Relaxed surfaces of MnIr2 (Cmmm)

Miller indices refer to the conventional cell with roughly a = 11.6 Å, b = 3.9 Å, c = 3.7 Å. A slab's termination, or an adsorbate's site, needn't be the most stable one. Unless it was free, the lattice is the bulk crystal's, which may come from another functional.

A (311) slab (20 Ir and 10 Mn atoms), relaxed in r2SCAN:
30
Lattice="5.3743 0 0 1.2579 7.0219 0 0 0 23.1468" pbc="T T F"
Mn 1.26 3.817 7.117
Mn 5.281 6.24 7.127
Ir 2.666 1.52 7.217
Ir 5.314 1.548 7.226
Ir 2.619 6.16 7.23
Ir 3.918 3.854 7.252
Ir 6.622 7.003 9.345
Ir 2.689 0.001 9.369
Ir 1.298 2.346 9.414
Mn 4 2.31 9.376
Mn 2.621 4.683 9.393
Ir 5.314 4.659 9.381
Mn 1.369 0.776 11.563
Ir 4.058 0.797 11.577
Ir 2.688 3.141 11.57
Mn 5.377 3.162 11.583
Ir 1.315 5.48 11.573
Ir 4.002 5.48 11.573
Ir 5.448 1.592 13.732
Mn 2.747 1.628 13.771
Ir 4.057 3.937 13.777
Ir 1.383 3.958 13.802
Ir 2.69 6.301 13.766
Mn 5.383 6.278 13.754
Ir 2.829 0.084 15.895
Ir 1.432 2.39 15.921
Ir 4.081 2.419 15.93
Ir 5.385 4.8 15.917
Mn 0.112 0.121 16.03
Mn 2.724 4.721 16.02

A (512) slab (32 Ir and 16 Mn atoms, net moment 0.2 μB), relaxed in r2SCAN with the first 18 atoms held:
48
Lattice="7.1337 0 0 0.0861 8.5511 0 0 0 24.9681" pbc="T T F"
Ir 1.034 3.439 10.563
Ir 5.622 4.291 10.782
Mn 3.077 5.143 11.003
Ir 0.56 5.995 11.243
Mn 5.176 6.847 11.484
Ir 2.632 7.699 11.704
Ir 0 0 11.924
Ir 4.588 0.852 12.143
Mn 2.043 1.704 12.364
Ir 6.66 2.556 12.604
Mn 4.143 3.408 12.845
Ir 1.598 4.26 13.065
Ir 6.186 5.112 13.285
Ir 3.64 5.964 13.504
Mn 1.096 6.816 13.725
Ir 5.712 7.668 13.965
Mn 3.195 8.52 14.206
Ir 0.564 0.821 14.426
Ir 3.666 7.831 7.32
Mn 0.998 0.05 7.421
Ir 5.521 0.974 7.786
Ir 3.006 1.74 7.903
Ir 0.428 2.552 8.136
Mn 5.033 3.501 8.258
Ir 2.548 4.278 8.572
Mn 7.161 5.19 8.73
Ir 4.554 6.033 9.004
Ir 2.039 6.837 9.108
Ir 6.625 7.705 9.415
Mn 4.021 0.036 9.695
Ir 1.518 0.876 9.914
Mn 6.115 1.743 10.149
Ir 3.577 2.614 10.398
Ir 5.162 1.659 14.653
Ir 2.613 2.519 14.805
Mn 0.071 3.377 15.054
Ir 4.645 4.255 15.315
Mn 2.21 5.11 15.592
Ir 6.807 5.963 15.821
Ir 4.206 6.87 16.05
Ir 1.704 7.637 16.155
Mn 6.237 8.468 16.501
Ir 3.633 0.831 16.637
Mn 1.135 1.58 16.947
Ir 5.738 2.529 17.076
Ir 3.122 3.347 17.305
Ir 0.638 4.094 17.393
Mn 5.18 5.061 17.731

A (201) slab (32 Ir and 16 Mn atoms), relaxed in r2SCAN:
48
Lattice="7.1337 0 0 -2.0675 7.3973 0 0 0 26.907" pbc="T T F"
Ir 1.502 6.399 7.343
Mn -1.084 5.68 7.695
Mn -0.018 1.988 7.757
Ir 4.499 1.222 8.391
Ir 3.439 4.986 8.385
Ir 2.004 0.504 8.686
Ir 0.925 4.299 8.697
Ir 5.471 3.523 9.172
Ir 4.499 7.237 9.226
Mn 2.962 2.821 9.746
Mn 1.979 6.533 9.875
Ir 0.519 2.138 10.281
Ir -0.549 5.827 10.316
Mn 5.094 1.441 10.875
Mn 4.059 5.104 10.875
Ir 2.538 0.728 11.402
Ir 1.512 4.392 11.397
Ir 6.087 3.699 11.841
Ir 5.058 7.389 11.847
Ir 3.551 2.986 12.434
Ir 2.521 6.686 12.433
Mn 1.002 2.273 12.91
Mn -0.024 5.976 12.91
Ir 5.627 1.574 13.455
Ir 4.592 5.269 13.452
Mn 3.108 0.867 13.997
Mn 2.082 4.57 13.997
Ir 0.564 0.158 14.474
Ir -0.466 3.857 14.473
Ir 4.131 3.144 15.066
Ir 3.093 6.851 15.06
Ir 1.573 2.451 15.511
Ir 0.547 6.115 15.506
Mn 6.16 1.74 16.033
Mn 5.125 5.402 16.032
Ir 3.634 1.016 16.591
Ir 2.567 4.706 16.625
Mn 1.106 0.311 17.032
Mn 0.123 4.022 17.161
Ir 4.748 3.321 17.735
Ir 3.652 7.003 17.681
Ir 2.16 2.544 18.21
Ir 1.081 6.34 18.221
Ir -0.355 1.857 18.521
Ir -1.414 5.621 18.516
Mn 3.103 4.855 19.15
Mn 4.168 1.164 19.212
Ir 1.583 0.445 19.565

A (111) slab (32 Ir and 16 Mn atoms), relaxed in r2SCAN:
48
Lattice="5.3743 0 0 2.63 11.8105 0 0 0 24.7845" pbc="T T F"
Ir 3.935 6.415 7.272
Ir 6.706 6.429 7.308
Mn 2.645 4.324 8.032
Ir 5.33 4.315 8.143
Mn 6.664 10.281 8.063
Ir 3.989 10.171 8.216
Ir 5.328 8.098 8.8
Mn 3.986 2.123 8.885
Mn 2.637 8.034 8.882
Ir 1.273 2.225 8.993
Ir 5.379 0.036 9.645
Ir 2.672 0.057 9.691
Ir 1.316 5.905 9.834
Ir 4.006 5.903 9.822
Ir 6.692 9.613 10.64
Ir 2.695 3.713 10.68
Mn 5.365 3.733 10.703
Mn 4.005 9.626 10.676
Mn 1.367 1.541 11.517
Ir 4.052 1.561 11.519
Mn 5.378 7.434 11.521
Ir 2.672 7.464 11.556
Ir 1.378 5.291 12.428
Ir 4.059 5.292 12.416
Ir 2.687 11.202 12.368
Ir 5.368 11.202 12.356
Ir 4.075 9.03 13.228
Mn 2.749 3.142 13.267
Ir 5.438 3.123 13.265
Mn 6.743 9.06 13.263
Ir 1.421 0.97 14.104
Mn 4.126 0.951 14.081
Mn 2.742 6.867 14.109
Ir 5.428 6.881 14.145
Ir 5.43 10.589 14.95
Ir 2.741 10.59 14.963
Ir 1.444 4.626 15.094
Ir 4.112 4.647 15.14
Ir 2.843 2.459 15.791
Mn 5.505 2.56 15.899
Mn 4.109 8.46 15.902
Ir 6.792 8.396 15.984
Ir 4.16 0.368 16.641
Ir 2.757 6.323 16.568
Mn 5.457 6.212 16.721
Mn 1.471 0.359 16.753
Ir 2.811 10.079 17.512
Ir 5.415 10.065 17.476

A (511) slab (24 Ir and 12 Mn atoms), relaxed in r2SCAN:
36
Lattice="5.3743 0 0 -1.4864 8.8418 0 0 0 24.2396" pbc="T T F"
Mn 2.51 8.589 7.199
Ir -0.177 8.789 7.254
Ir 2.687 2.047 7.808
Ir -0.094 2.068 7.82
Mn 1.256 4.269 8.291
Ir 3.91 4.292 8.429
Mn -0.088 6.589 8.832
Ir 2.608 6.483 8.902
Ir 1.21 8.83 9.487
Ir 3.88 8.816 9.477
Ir 1.297 2.263 10.135
Mn 3.995 2.256 10.087
Ir -0.046 4.535 10.684
Mn 2.63 4.533 10.72
Ir 1.255 6.808 11.197
Ir 3.954 6.821 11.235
Mn 1.377 0.205 11.816
Ir 4.06 0.238 11.831
Mn -0.005 2.515 12.424
Ir 2.686 2.482 12.409
Ir 1.306 4.74 13.005
Ir 4.005 4.753 13.043
Mn 2.631 7.028 13.52
Ir -0.068 7.027 13.556
Ir 0.075 0.457 14.105
Mn 2.751 0.463 14.153
Ir 1.38 2.745 14.763
Ir 4.05 2.732 14.753
Ir 2.652 5.078 15.338
Mn -0.026 4.973 15.408
Ir 1.35 7.269 15.811
Mn 4.003 7.292 15.949
Ir 1.466 0.651 16.42
Ir 4.06 0.672 16.431
Ir 0.063 2.772 16.986
Mn 2.75 2.972 17.041

A (421) slab (28 Ir and 14 Mn atoms, net moment 0.6 μB), relaxed in r2SCAN with the first 16 atoms held:
42
Lattice="7.1337 0 0 -2.9291 7.9188 0 0 0 24.3751" pbc="T T F"
Mn 2.043 1.687 10.333
Ir 4.588 0.843 10.583
Ir 0 0 10.834
Ir -0.383 7.075 11.086
Mn 2.161 6.232 11.336
Ir 4.678 5.378 11.569
Mn 0.062 4.524 11.802
Ir 2.607 3.68 12.053
Ir 5.152 2.837 12.304
Ir 0.564 1.994 12.555
Mn 3.109 1.15 12.806
Ir 5.626 0.296 13.039
Mn -1.919 7.361 13.272
Ir 0.625 6.517 13.523
Ir 3.171 5.674 13.774
Ir -1.417 4.831 14.025
Ir 0.455 4.577 7.251
Mn 3.054 3.94 7.459
Ir 5.578 3.016 7.781
Ir 1.082 2.199 7.963
Ir 3.566 1.423 8.202
Mn 6.137 0.519 8.335
Ir -1.435 7.661 8.663
Mn 1.069 6.74 8.778
Ir 3.637 5.933 9.143
Ir -0.976 5.111 9.297
Ir 1.589 4.298 9.634
Mn 4.119 3.395 9.9
Ir -0.46 2.538 10.13
Mn 1.124 3.988 14.259
Ir 3.621 3.112 14.486
Mn 6.181 2.283 14.699
Ir 1.613 1.384 15.04
Ir 4.15 0.589 15.397
Ir 3.774 7.673 15.461
Mn -0.824 6.855 15.786
Ir 1.628 5.937 15.93
Mn 4.166 5.177 16.248
Ir -0.412 4.238 16.397
Ir 2.167 3.486 16.629
Ir 4.653 2.648 16.82
Mn 0.112 1.777 17.116

A (100) slab (8 Ir and 4 Mn atoms), relaxed in r2SCAN:
12
Lattice="3.7596 0 0 0 3.8404 0 0 0 23.9284" pbc="T T F"
Mn 0 1.92 7.139
Ir 1.88 0 7.23
Ir 0 0 9.074
Ir 1.88 1.92 9.079
Ir 1.88 0 11.022
Mn 0 1.92 10.985
Mn 0 0 12.943
Ir 1.88 1.92 12.907
Ir 1.88 0 14.85
Ir 0 1.92 14.855
Ir 1.88 1.92 16.698
Mn 0 0 16.79

A (310) slab (32 Ir and 16 Mn atoms), relaxed in r2SCAN:
48
Lattice="7.5192 0 0 0 8.1395 0 0 0 25.1899" pbc="T T F"
Ir 5.639 1.472 7.334
Ir 5.639 6.765 7.334
Ir 5.639 4.115 7.37
Mn 0.054 2.73 8.529
Mn 3.706 2.73 8.529
Mn 0.054 5.494 8.501
Mn 3.706 5.494 8.501
Ir 3.791 0.019 8.586
Ir 7.488 0.019 8.586
Ir 1.88 1.36 9.759
Ir 1.88 4.114 9.84
Ir 1.88 6.795 9.812
Ir 5.639 1.34 9.929
Ir 5.639 4.095 9.929
Ir 5.639 6.761 9.974
Mn 0.009 0.031 11.238
Mn 3.751 0.031 11.238
Ir 0 2.727 11.239
Ir 3.76 2.727 11.239
Mn 3.768 5.423 11.267
Mn 7.511 5.423 11.267
Ir 5.639 1.35 12.619
Ir 1.88 1.354 12.554
Ir 1.88 4.091 12.58
Ir 5.639 4.062 12.61
Ir 1.88 6.804 12.571
Ir 5.639 6.799 12.636
Mn 0.008 2.731 13.923
Mn 3.751 2.731 13.923
Ir 0 5.427 13.951
Ir 3.76 5.427 13.951
Mn 3.768 8.122 13.952
Mn 7.511 8.122 13.952
Ir 1.88 1.393 15.215
Ir 1.88 4.059 15.26
Ir 1.88 6.814 15.261
Ir 5.639 1.359 15.379
Ir 5.639 4.04 15.35
Ir 5.639 6.795 15.432
Ir 0.031 8.135 16.604
Ir 3.729 8.135 16.604
Mn 3.813 2.661 16.689
Mn 7.466 2.661 16.689
Mn 3.814 5.425 16.661
Mn 7.465 5.425 16.661
Ir 1.88 4.039 17.82
Ir 1.88 1.388 17.856
Ir 1.88 6.682 17.856

A (010) slab (24 Ir and 12 Mn atoms), relaxed in r2SCAN:
36
Lattice="3.7596 0 0 0 11.5008 0 0 0 23.921" pbc="T T F"
Mn 0 3.849 7.089
Mn 0 7.652 7.089
Ir 0 0 7.233
Ir 1.88 5.75 7.196
Ir 1.88 1.858 7.277
Ir 1.88 9.643 7.277
Ir 0 5.75 9.044
Ir 1.88 0 9.116
Mn 0 1.897 9.102
Ir 1.88 3.805 9.05
Ir 1.88 7.696 9.05
Mn 0 9.604 9.102
Ir 0 0 11.017
Ir 1.88 1.928 11.02
Mn 0 3.857 10.986
Ir 1.88 5.75 10.966
Mn 0 7.644 10.986
Ir 1.88 9.572 11.02
Mn 0 1.893 12.935
Ir 1.88 3.822 12.901
Ir 0 5.75 12.904
Ir 1.88 7.679 12.901
Mn 0 9.608 12.935
Ir 1.88 0 12.955
Mn 0 3.854 14.819
Ir 1.88 5.75 14.805
Mn 0 7.647 14.819
Ir 0 0 14.877
Ir 1.88 1.946 14.871
Ir 1.88 9.555 14.871
Ir 1.88 3.892 16.644
Ir 1.88 7.609 16.644
Ir 1.88 0 16.725
Ir 0 5.75 16.688
Mn 0 1.902 16.832
Mn 0 9.599 16.832
